Relaxed point defects in Bi4O4Se3 (Amm2)

Each is one defect in a periodic cell, named by the atoms that it adds and removes. Nearby atoms may have rearranged, and its site needn't be the most stable one. Unless it was free, the lattice is the bulk crystal's, which may come from another functional.

Ge in place of one Se atom (Bi20GeO20Se14, charge -2), loosely relaxed in r2SCAN:
55
Lattice="-8.3791 -1.9613 6.6411 -8.3791 -1.9613 -6.6411 8.3791 -7.8453 0" pbc="T T T"
Bi -4.213 -5.882 -6.387
O -4.242 -7.716 -5.099
O -4.127 -4.047 -5.109
Bi -1.841 -7.78 -4.221
Bi -6.588 -3.963 -4.195
Ge 0.037 -9.785 -3.043
Se -0.038 -5.897 -2.759
Se -8.336 -5.838 -2.762
Se -11.239 -5.882 -1.974
Se 2.873 -5.897 -1.975
Se -5.407 -5.884 -1.858
Se -2.959 -5.9 -1.872
Se -2.007 -9.942 -1.674
Se -5.5 -9.846 -1.639
Se -6.282 -1.843 -1.647
Se -2.76 -1.969 -1.547
Bi -8.303 -7.799 -0.103
Bi -0.124 -3.963 -0.103
Bi 0.032 -7.909 0.017
Bi -8.389 -3.854 0.018
Bi -4.17 -3.867 0.149
Bi 4.298 -7.972 0.17
Bi -4.223 -7.888 0.151
Bi -12.696 -3.805 0.175
O -8.386 -9.732 0.977
O -10.334 -7.783 1.036
O 1.937 -4.004 1.008
O -0.015 -2.034 0.989
O -6.359 -7.802 1.103
O 6.383 -7.786 1.131
O -8.36 -5.871 1.08
O -0.046 -5.894 1.077
O -14.785 -3.98 1.088
O -2.054 -3.981 1.145
O 0.005 -9.8 1.222
O -2.035 -7.921 1.173
O 1.982 -7.799 1.186
O -10.352 -3.947 1.183
O -6.341 -3.871 1.188
O -4.242 -9.817 1.537
O -4.193 -5.915 1.543
O -4.148 -1.955 1.549
Bi -10.361 -5.89 2.383
Bi 1.964 -5.861 2.383
Bi -6.45 -9.645 2.479
Bi -2.018 -5.997 2.477
Bi -6.379 -5.783 2.479
Bi -1.958 -2.115 2.501
Bi -1.93 -9.817 2.567
Bi -6.428 -1.938 2.598
Se -0.163 -7.897 3.908
Se -8.194 -3.837 3.916
Se -3.079 -7.871 4.682
Se -5.284 -3.918 4.663
Bi -8.403 -1.971 6.542

Ge in place of one Se atom (Bi20GeO20Se14), loosely relaxed in r2SCAN:
55
Lattice="-8.3791 -1.9613 6.6411 -8.3791 -1.9613 -6.6411 8.3791 -7.8453 0" pbc="T T T"
Bi -4.298 -5.853 -6.528
O -4.307 -7.583 -5.159
O -4.237 -3.861 -5.245
Bi -6.494 -3.968 -4.383
Bi -2.255 -7.763 -4.241
Ge 0.069 -9.635 -2.827
Se -4.608 -9.681 -2.657
Se 0.022 -6.266 -2.666
Se -8.329 -5.599 -2.633
Se 2.883 -6.006 -1.995
Se -11.255 -5.784 -1.952
Se -5.403 -5.805 -2.008
Se -2.943 -5.953 -1.894
Se -6.367 -1.996 -1.496
Se -2.762 -1.931 -1.537
Se -1.733 -9.889 -1.385
Bi -8.463 -7.856 -0.054
Bi 8.169 -7.843 -0.094
Bi 4.223 -7.976 0.038
Bi -0.182 -3.898 -0.012
Bi 0.031 -7.857 0.133
Bi -8.279 -3.858 0.08
Bi -4.093 -7.847 0.17
Bi -12.555 -3.933 0.191
Bi -4.203 -3.926 0.17
O -6.375 -8.005 0.884
O -14.804 -3.915 0.914
O 1.905 -3.728 0.91
O -8.484 -9.81 1.034
O -10.484 -7.854 1.13
O 6.227 -7.765 1.118
O -0.162 -5.838 1.139
O -0.141 -1.936 1.111
O 1.982 -7.814 1.242
O -8.426 -5.968 1.195
O -10.475 -3.976 1.25
O -6.272 -4.011 1.207
O -2.059 -7.907 1.293
O -2.143 -3.897 1.281
O -8.38 -1.975 1.35
O -4.157 -9.841 1.46
O -4.091 -5.998 1.451
O -4.239 -2.032 1.466
Bi -6.432 -9.733 2.229
Bi -10.304 -5.862 2.471
Bi -1.978 -5.948 2.499
Bi -6.411 -5.798 2.524
Bi -2.157 -2.001 2.495
Bi -1.949 -9.852 2.559
Bi 2.083 -6.016 2.645
Bi -6.313 -1.82 2.612
Se -8.25 -4.187 3.892
Se 0.087 -7.85 4.059
Se -5.31 -3.924 4.569
Se -3.027 -7.866 4.769

Ge in place of one Se atom (Bi20GeO20Se14, charge -1, atomic moments summing to 0.6 μB), loosely relaxed in r2SCAN:
55
Lattice="-8.3791 -1.9613 6.6411 -8.3791 -1.9613 -6.6411 8.3791 -7.8453 0" pbc="T T T"
Bi -4.312 -5.838 -6.499
O -4.247 -3.856 -5.22
O -4.278 -7.555 -5.114
Bi -6.555 -3.986 -4.334
Bi -2.2 -7.757 -4.232
Ge 0.116 -9.746 -2.915
Se -4.617 -9.694 -2.666
Se 0.014 -5.964 -2.716
Se -8.373 -5.708 -2.66
Se -5.427 -5.878 -1.955
Se 2.943 -5.942 -1.958
Se -11.3 -5.81 -1.956
Se -2.974 -5.954 -1.897
Se -6.297 -2.006 -1.492
Se -2.721 -1.924 -1.504
Se -1.72 -9.932 -1.437
Bi 8.175 -7.852 -0.071
Bi -8.454 -7.839 -0.067
Bi -0.168 -3.926 -0.046
Bi -8.278 -3.845 0.037
Bi 4.226 -8.002 0.053
Bi 0.032 -7.877 0.07
Bi -4.124 -7.865 0.186
Bi -12.567 -3.929 0.236
Bi -4.22 -3.927 0.166
O -6.39 -7.986 0.905
O 1.891 -3.773 0.911
O -8.497 -9.785 1.041
O -14.827 -3.897 0.986
O -10.466 -7.831 1.133
O -0.17 -5.863 1.095
O -0.137 -1.969 1.088
O 1.963 -7.813 1.22
O 6.243 -7.766 1.151
O -8.42 -5.935 1.162
O -10.467 -3.96 1.239
O -6.273 -3.996 1.209
O 0.001 -9.8 1.3
O -2.041 -7.92 1.256
O -2.139 -3.928 1.265
O -4.098 -6.017 1.449
O -4.18 -9.844 1.497
O -4.229 -2.037 1.464
Bi -6.509 -9.709 2.308
Bi -1.941 -9.859 2.54
Bi -1.965 -5.955 2.476
Bi -10.268 -5.884 2.486
Bi -6.445 -5.799 2.536
Bi -2.121 -2.035 2.518
Bi 2.086 -6.022 2.626
Bi -6.318 -1.834 2.598
Se -8.253 -4.084 3.862
Se 0.093 -7.861 4.069
Se -5.348 -3.895 4.603
Se -2.981 -7.873 4.77

Ge in place of one Se atom (Bi20GeO20Se14, charge +2), relaxed in r2SCAN:
55
Lattice="-8.3791 -1.9613 6.6411 -8.3791 -1.9613 -6.6411 8.3791 -7.8453 0" pbc="T T T"
Bi -4.156 -5.927 -6.524
O -4.186 -4.015 -5.34
O -4.135 -7.879 -5.143
Bi -6.274 -3.924 -4.365
Bi -1.934 -7.778 -4.193
Se -4.148 -1.934 -2.872
Se -0.039 -5.916 -2.658
Se -8.472 -5.873 -2.59
Se -7.947 -1.972 -2.545
Se -5.091 -9.735 -2.044
Se 3.014 -6.052 -1.956
Se -5.525 -5.655 -1.868
Se -3.087 -5.741 -1.941
Se -2.663 -9.784 -1.847
Ge -5.908 -2.115 -1.335
Bi -8.35 -7.845 0.014
Bi -0.003 -3.922 0.007
Bi -0.002 -7.8 0.093
Bi -8.372 -3.974 0.107
Bi -12.493 -3.915 0.126
Bi -4.153 -7.768 0.188
Bi 4.233 -7.826 0.35
Bi -4.208 -3.988 0.419
O -14.711 -3.904 1.007
O -10.406 -7.88 1.114
O -6.32 -7.84 1.118
O -10.391 -3.939 1.138
O 2.049 -3.949 1.096
O 0.039 -1.961 1.12
O -8.366 -9.811 1.153
O 0.007 -9.795 1.192
O 6.398 -7.858 1.219
O -1.995 -7.808 1.184
O 2.057 -7.781 1.227
O -8.393 -5.914 1.22
O 0.019 -5.868 1.22
O -2.002 -3.943 1.197
O -4.144 -9.691 1.346
O -6.376 -3.973 1.318
O -4.189 -5.856 1.604
O -4.142 -1.967 1.654
Bi -6.269 -9.783 2.363
Bi -1.96 -9.811 2.448
Bi 1.955 -5.857 2.54
Bi -1.952 -2.024 2.533
Bi -10.343 -5.913 2.552
Bi -6.472 -5.893 2.614
Bi -1.897 -5.891 2.598
Bi -6.411 -1.929 2.583
Se 0.158 -7.811 4.034
Se -8.689 -3.974 4.097
Se -3.118 -3.925 4.628
Se -2.928 -8.011 4.746
Se -5.571 -3.92 4.73
Bi -8.389 -1.965 6.621

Ge in place of one Se atom (Bi20GeO20Se14, charge +1, atomic moments summing to 0.6 μB), relaxed in r2SCAN:
55
Lattice="-8.3791 -1.9613 6.6411 -8.3791 -1.9613 -6.6411 8.3791 -7.8453 0" pbc="T T T"
Bi -4.158 -5.93 -6.48
O -4.165 -4.007 -5.303
O -4.126 -7.864 -5.11
Bi -6.271 -3.914 -4.28
Bi -1.921 -7.805 -4.169
Se -4.172 -1.929 -2.787
Se 0.011 -5.9 -2.654
Se -8.465 -5.884 -2.606
Se -8.062 -2.005 -2.636
Se -5.185 -9.786 -2.026
Se 3.075 -5.993 -1.96
Se -2.997 -5.811 -1.963
Se -2.749 -9.807 -1.872
Se -5.442 -5.761 -1.89
Ge -6.048 -1.934 -1.266
Bi -8.351 -7.85 0.035
Bi 0.022 -3.916 0.011
Bi 0.008 -0.011 -0.001
Bi 0.062 -7.81 0.073
Bi -8.337 -3.962 0.084
Bi -12.497 -3.923 0.139
Bi -4.133 -7.78 0.18
Bi 4.19 -7.812 0.331
Bi -4.286 -3.958 0.326
O -10.389 -7.88 1.145
O -6.322 -7.84 1.135
O -14.688 -3.913 1.054
O -10.389 -3.939 1.136
O -1.999 -3.914 1.134
O 2.068 -3.939 1.133
O 0.067 -1.966 1.138
O -8.341 -9.812 1.154
O 6.403 -7.876 1.19
O -1.994 -7.816 1.161
O -8.394 -5.909 1.214
O 0.028 -5.865 1.192
O -8.369 -1.958 1.184
O -4.157 -9.714 1.347
O 2.062 -7.754 1.284
O -6.373 -4.007 1.304
O -4.177 -5.859 1.554
O -4.174 -1.959 1.6
Bi -6.266 -9.794 2.403
Bi -1.971 -9.822 2.459
Bi -10.355 -5.892 2.547
Bi -1.934 -5.887 2.525
Bi -1.945 -2.032 2.497
Bi -6.454 -5.92 2.598
Bi 1.943 -5.835 2.584
Bi -6.41 -1.916 2.602
Se 0.138 -7.84 4.019
Se -8.697 -3.95 4.104
Se -3.123 -3.95 4.617
Se -2.868 -7.939 4.726
Se -5.573 -3.925 4.736
